Relaxed structures: Pnma SrHfO3(001) on F-43m GaAs(110)

1 cell of SrHfO3(001) on 2 of GaAs(110), with [100] along [001]; the film is strained by −1.9% and −2.2% in the plane and +1.6% along its normal. The learned potential PET-MAD placed the film on the substrate, for up to three pairs of terminations. DFT then relaxed up to 6 Å on each side of the interface, with the rest of the substrate held and the rest of the film rigid, and the same atoms of each slab alone.

The interface (24 As, 24 Ga, 14 Hf, 42 O and 14 Sr atoms), relaxed in r2SCAN+rVV10:
118
Lattice="0 5.6497 0 -7.9899 0 0 0 0 57.6" pbc="T T F"
As -4.003 1.229 7.081
As -0.008 1.229 7.081
Ga -6 2.421 7.75
Ga -2.005 2.421 7.75
Ga -3.996 0.015 9.234
Ga -0.001 0.015 9.234
As -5.995 4.246 9.334
As -2 4.246 9.334
As -3.996 1.387 11.3
As -0.001 1.387 11.3
Ga -5.992 2.811 11.332
Ga -1.998 2.811 11.332
Ga -3.995 0 13.314
Ga 0 0 13.314
As -5.992 4.237 13.314
As -1.998 4.237 13.314
As -3.995 1.412 15.311
As 0 1.412 15.311
Ga -5.992 2.825 15.311
Ga -1.998 2.825 15.311
Ga -3.995 0 17.309
Ga 0 0 17.309
As -5.992 4.237 17.309
As -1.998 4.237 17.309
As -3.995 1.412 19.306
As 0 1.412 19.306
Ga -5.992 2.825 19.306
Ga -1.998 2.825 19.306
Ga -3.995 0 21.303
Ga 0 0 21.303
As -5.992 4.237 21.303
As -1.998 4.237 21.303
As -3.995 1.412 23.301
As 0 1.412 23.301
Ga -5.992 2.825 23.301
Ga -1.998 2.825 23.301
As -5.989 4.24 25.297
As -1.994 4.223 25.304
Ga -3.985 5.642 25.292
Ga -0.004 5.643 25.292
As -7.985 1.427 27.276
As -3.991 1.427 27.275
Ga -5.988 2.831 27.297
Ga -1.993 2.855 27.342
Ga -7.904 5.557 29.162
Ga -4.06 5.559 29.161
As -5.984 4.042 29.392
As -1.99 4.19 29.379
O -7.825 0.796 30.874
O -4.106 0.797 30.874
Sr -1.966 1.953 31.553
Sr -5.962 2.095 31.967
Hf -7.964 4.941 32.242
Hf -3.951 4.94 32.238
O -1.963 5.22 32.373
O -5.958 4.727 32.543
O -3.687 3.067 33.046
O -0.243 3.067 33.046
O -7.949 0.324 33.916
O -3.966 0.324 33.911
O -5.959 2.28 34.559
Hf -7.948 2.139 34.907
Hf -3.969 2.137 34.905
Sr -1.964 4.907 34.994
Sr -5.957 5.054 35.088
O -1.964 2.128 35.296
O -7.754 3.715 36.245
O -4.164 3.705 36.253
O -7.644 0.927 36.583
O -4.275 0.913 36.572
O -1.962 5.08 37.438
Sr -1.964 2.056 37.897
Sr -5.959 2.28 37.863
Hf -7.956 4.994 37.881
Hf -3.961 4.995 37.88
O -5.961 4.919 38.32
O -3.647 3.426 39.189
O -0.279 3.412 39.176
O -3.653 0.6 39.497
O -0.275 0.587 39.508
O -5.961 2.103 40.364
Hf -7.956 2.169 40.805
Hf -3.961 2.17 40.806
Sr -1.964 4.882 40.789
Sr -5.958 5.105 40.822
O -1.963 2.247 41.246
O -4.27 3.738 42.113
O -7.649 3.753 42.101
O -7.644 0.927 42.434
O -4.275 0.913 42.422
O -1.962 5.08 43.288
Sr -1.964 2.056 43.748
Sr -5.959 2.28 43.714
Hf -7.956 4.994 43.731
Hf -3.961 4.995 43.73
O -5.961 4.919 44.171
O -3.647 3.426 45.039
O -0.279 3.412 45.027
O -3.653 0.6 45.347
O -0.275 0.587 45.359
O -5.959 2.098 46.248
Sr -5.959 5.128 46.626
Hf -7.965 2.139 46.68
Hf -3.954 2.14 46.681
Sr -1.968 4.888 46.666
O -1.964 2.333 47.112
O -7.685 3.856 47.839
O -4.239 3.852 47.846
O -7.76 0.918 48.302
O -4.151 0.913 48.299
Sr -1.961 2.031 49.618
Hf -7.901 4.767 49.561
Hf -4.016 4.766 49.564
O -1.962 5.175 49.599
Sr -5.956 2.051 49.742
O -5.957 5.233 50.071
O -3.911 3.096 50.521
O -0.006 3.096 50.518

The strained slab of Pnma SrHfO3(001) alone (14 Hf, 42 O and 14 Sr atoms), relaxed in r2SCAN+rVV10:
70
Lattice="0 5.6497 0 -7.9899 0 0 0 0 33.6" pbc="T T F"
O -7.903 1.213 7.088
O -4.001 1.214 7.085
O -1.956 4.733 7.53
Sr -1.957 2.273 7.847
Sr -5.952 2.292 7.987
O -5.951 4.812 8.025
Hf -3.896 5.199 8.047
Hf -0.016 5.199 8.05
O -3.761 3.413 9.311
O -0.153 3.41 9.309
O -3.661 0.473 9.756
O -0.247 0.47 9.761
O -5.951 1.979 10.482
Hf -7.94 2.175 10.932
Hf -3.962 2.174 10.93
Sr -5.949 5.078 10.943
Sr -1.957 4.831 10.98
O -1.956 2.233 11.363
O -7.622 3.721 12.249
O -4.281 3.711 12.257
O -7.638 0.91 12.578
O -4.268 0.896 12.566
O -1.956 5.063 13.432
Sr -1.957 2.039 13.892
Sr -5.952 2.264 13.858
Hf -7.949 4.977 13.875
Hf -3.954 4.978 13.874
O -5.954 4.903 14.315
O -3.64 3.409 15.183
O -0.273 3.395 15.171
O -3.647 0.583 15.491
O -0.268 0.57 15.503
O -5.954 2.086 16.358
Hf -7.95 2.152 16.8
Hf -3.955 2.153 16.8
Sr -1.958 4.866 16.784
Sr -5.951 5.088 16.817
O -1.956 2.23 17.241
O -7.643 3.736 18.095
O -4.264 3.722 18.107
O -7.638 0.91 18.428
O -4.268 0.896 18.417
O -1.956 5.063 19.283
Sr -1.957 2.039 19.742
Sr -5.952 2.264 19.709
Hf -7.949 4.977 19.726
Hf -3.954 4.978 19.725
O -5.954 4.903 20.165
O -3.64 3.409 21.034
O -0.273 3.395 21.021
O -3.647 0.583 21.342
O -0.268 0.57 21.353
O -5.953 2.082 22.243
Sr -5.953 5.111 22.62
Hf -7.958 2.122 22.675
Hf -3.948 2.124 22.676
Sr -1.961 4.871 22.66
O -1.958 2.316 23.107
O -7.679 3.839 23.834
O -4.233 3.836 23.841
O -7.753 0.901 24.296
O -4.145 0.896 24.294
Sr -1.954 2.014 25.613
Hf -4.009 4.749 25.559
Hf -7.894 4.75 25.555
O -1.955 5.158 25.593
Sr -5.949 2.034 25.737
O -5.95 5.217 26.066
O -3.904 3.08 26.516
O 0 3.079 26.512

The interface (24 As, 24 Ga, 14 Hf, 42 O and 14 Sr atoms), relaxed in r2SCAN+rVV10:
118
Lattice="0 5.6497 0 -7.9899 0 0 0 0 57.6" pbc="T T F"
As -4.003 1.229 7.031
As -0.008 1.229 7.031
Ga -6 2.421 7.7
Ga -2.005 2.421 7.7
Ga -3.996 0.015 9.185
Ga -0.001 0.015 9.185
As -5.995 4.246 9.284
As -2 4.246 9.284
As -3.996 1.387 11.25
As -0.001 1.387 11.25
Ga -5.992 2.811 11.282
Ga -1.998 2.811 11.282
Ga -3.995 0 13.264
Ga 0 0 13.264
As -5.992 4.237 13.264
As -1.998 4.237 13.264
As -3.995 1.412 15.261
As 0 1.412 15.261
Ga -5.992 2.825 15.261
Ga -1.998 2.825 15.261
Ga -3.995 0 17.259
Ga 0 0 17.259
As -5.992 4.237 17.259
As -1.998 4.237 17.259
As -3.995 1.412 19.256
As 0 1.412 19.256
Ga -5.992 2.825 19.256
Ga -1.998 2.825 19.256
Ga -3.995 0 21.254
Ga 0 0 21.254
As -5.992 4.237 21.254
As -1.998 4.237 21.254
As -3.995 1.412 23.251
As 0 1.412 23.251
Ga -5.992 2.825 23.251
Ga -1.998 2.825 23.251
As -1.946 4.251 25.226
Ga -4.001 5.569 25.194
Ga -7.977 0.072 25.318
As -6.036 4.228 25.252
As -3.979 1.444 27.072
Ga -5.96 2.815 27.248
Ga -2.009 2.817 27.187
As -7.984 1.376 27.454
Ga -3.987 0.165 29.072
Ga -0.027 5.104 29.193
As -2.232 4.044 29.256
As -5.727 4.145 29.283
O -4.067 1.193 30.717
O -0.156 5.145 31.144
Hf -4.203 2.938 31.757
O -6.238 2.742 31.949
Hf -0.172 3.267 32.032
Sr -6.125 0.315 32.08
Sr -2.229 0.312 32.088
O -2.175 3.001 32.277
O -4.383 4.564 33.124
O -0.148 1.574 33.402
O -4.259 1.758 33.505
O -7.856 4.285 33.631
O -2.186 0.058 34.521
Sr -6.084 3.004 34.793
Sr -2.172 2.975 34.824
Hf -4.159 0.17 34.852
Hf -0.202 0.199 34.92
O -6.168 0.276 35.195
O -3.977 4.223 36.127
O -0.516 4.329 36.292
O -3.885 1.422 36.495
O -0.515 1.436 36.484
O -6.193 2.919 37.35
Sr -2.2 0.069 37.776
Sr -6.194 0.293 37.809
Hf -4.197 3.005 37.793
Hf -0.201 3.004 37.792
O -2.201 3.08 38.232
O -7.878 4.573 39.101
O -4.51 4.587 39.088
O -7.884 1.749 39.409
O -4.505 1.763 39.42
O -2.202 0.246 40.276
Hf -4.197 0.18 40.718
Hf -0.202 0.179 40.718
Sr -2.198 2.894 40.735
Sr -6.195 3.117 40.701
O -6.193 0.102 41.159
O -3.89 4.246 42.013
O -0.511 4.261 42.025
O -3.885 1.422 42.346
O -0.515 1.436 42.334
O -6.193 2.919 43.201
Sr -2.2 0.069 43.626
Hf -4.197 3.005 43.643
Hf -0.201 3.004 43.643
Sr -6.194 0.293 43.66
O -2.201 3.08 44.083
O -4.51 4.587 44.939
O -7.878 4.573 44.951
O -7.884 1.749 45.259
O -4.505 1.763 45.271
O -2.204 0.159 46.133
Sr -2.167 2.966 46.548
Hf -4.196 0.224 46.587
Hf -0.203 0.156 46.578
Sr -6.205 3.084 46.604
O -6.196 0.145 46.997
O -3.987 4.135 47.73
O -0.56 1.674 47.914
O -0.417 4.429 48.105
O -3.931 1.39 48.272
O -6.192 2.946 49.38
Sr -6.18 0.18 49.497
Hf -0.254 2.714 49.523
Hf -4.146 3.218 49.455
Sr -2.17 0.121 49.637
O -2.188 3.055 49.967
O -4.272 4.871 50.462
O -0.132 1.073 50.553

The strained slab of Pnma SrHfO3(001) alone (14 Hf, 42 O and 14 Sr atoms), relaxed in r2SCAN+rVV10:
70
Lattice="0 5.6497 0 -7.9899 0 0 0 0 33.6" pbc="T T F"
O -4.104 1.088 7.031
O -0.261 4.853 6.985
O -6.193 2.893 7.548
Sr -6.203 0.172 7.866
Sr -2.201 0.122 8.021
Hf -4.232 2.73 8.042
Hf -0.138 3.213 8.001
O -2.186 2.976 8.141
O -4.446 4.553 9.23
O -7.956 1.481 9.382
O -7.856 4.226 9.635
O -4.405 1.799 9.755
O -2.187 0.157 10.512
Hf -4.184 0.079 10.921
Hf -0.189 0.131 10.938
Sr -2.168 2.864 10.908
Sr -6.186 2.979 10.962
O -6.179 0.129 11.363
O -3.899 4.168 12.205
O -0.527 4.239 12.306
O -0.502 1.374 12.55
O -3.872 1.36 12.561
O -6.18 2.857 13.416
Sr -2.187 0.007 13.842
Sr -6.182 0.231 13.875
Hf -4.184 2.943 13.859
Hf -0.189 2.942 13.858
O -2.188 3.018 14.298
O -7.865 4.511 15.167
O -4.497 4.525 15.154
O -7.871 1.687 15.475
O -4.492 1.701 15.486
O -2.189 0.185 16.342
Hf -4.184 0.118 16.784
Hf -0.189 0.118 16.784
Sr -2.185 2.832 16.801
Sr -6.182 3.055 16.767
O -6.18 0.041 17.225
O -3.877 4.184 18.079
O -0.498 4.199 18.091
O -3.872 1.36 18.412
O -0.502 1.374 18.401
O -6.18 2.857 19.267
Sr -2.187 0.007 19.692
Sr -6.182 0.231 19.726
Hf -4.184 2.943 19.709
Hf -0.189 2.942 19.709
O -2.188 3.018 20.149
O -7.865 4.511 21.018
O -4.497 4.525 21.005
O -7.871 1.687 21.326
O -4.492 1.701 21.337
O -2.191 0.097 22.199
Hf -0.191 0.094 22.644
Sr -2.154 2.904 22.614
Hf -4.183 0.162 22.653
Sr -6.192 3.022 22.67
O -6.183 0.083 23.063
O -3.974 4.073 23.796
O -0.548 1.612 23.98
O -0.404 4.367 24.172
O -3.918 1.328 24.338
O -6.179 2.884 25.447
Hf -4.133 3.157 25.521
Sr -6.167 0.118 25.563
Hf -0.241 2.652 25.589
Sr -2.158 0.059 25.703
O -2.175 2.993 26.033
O -4.259 4.809 26.529
O -0.119 1.011 26.619
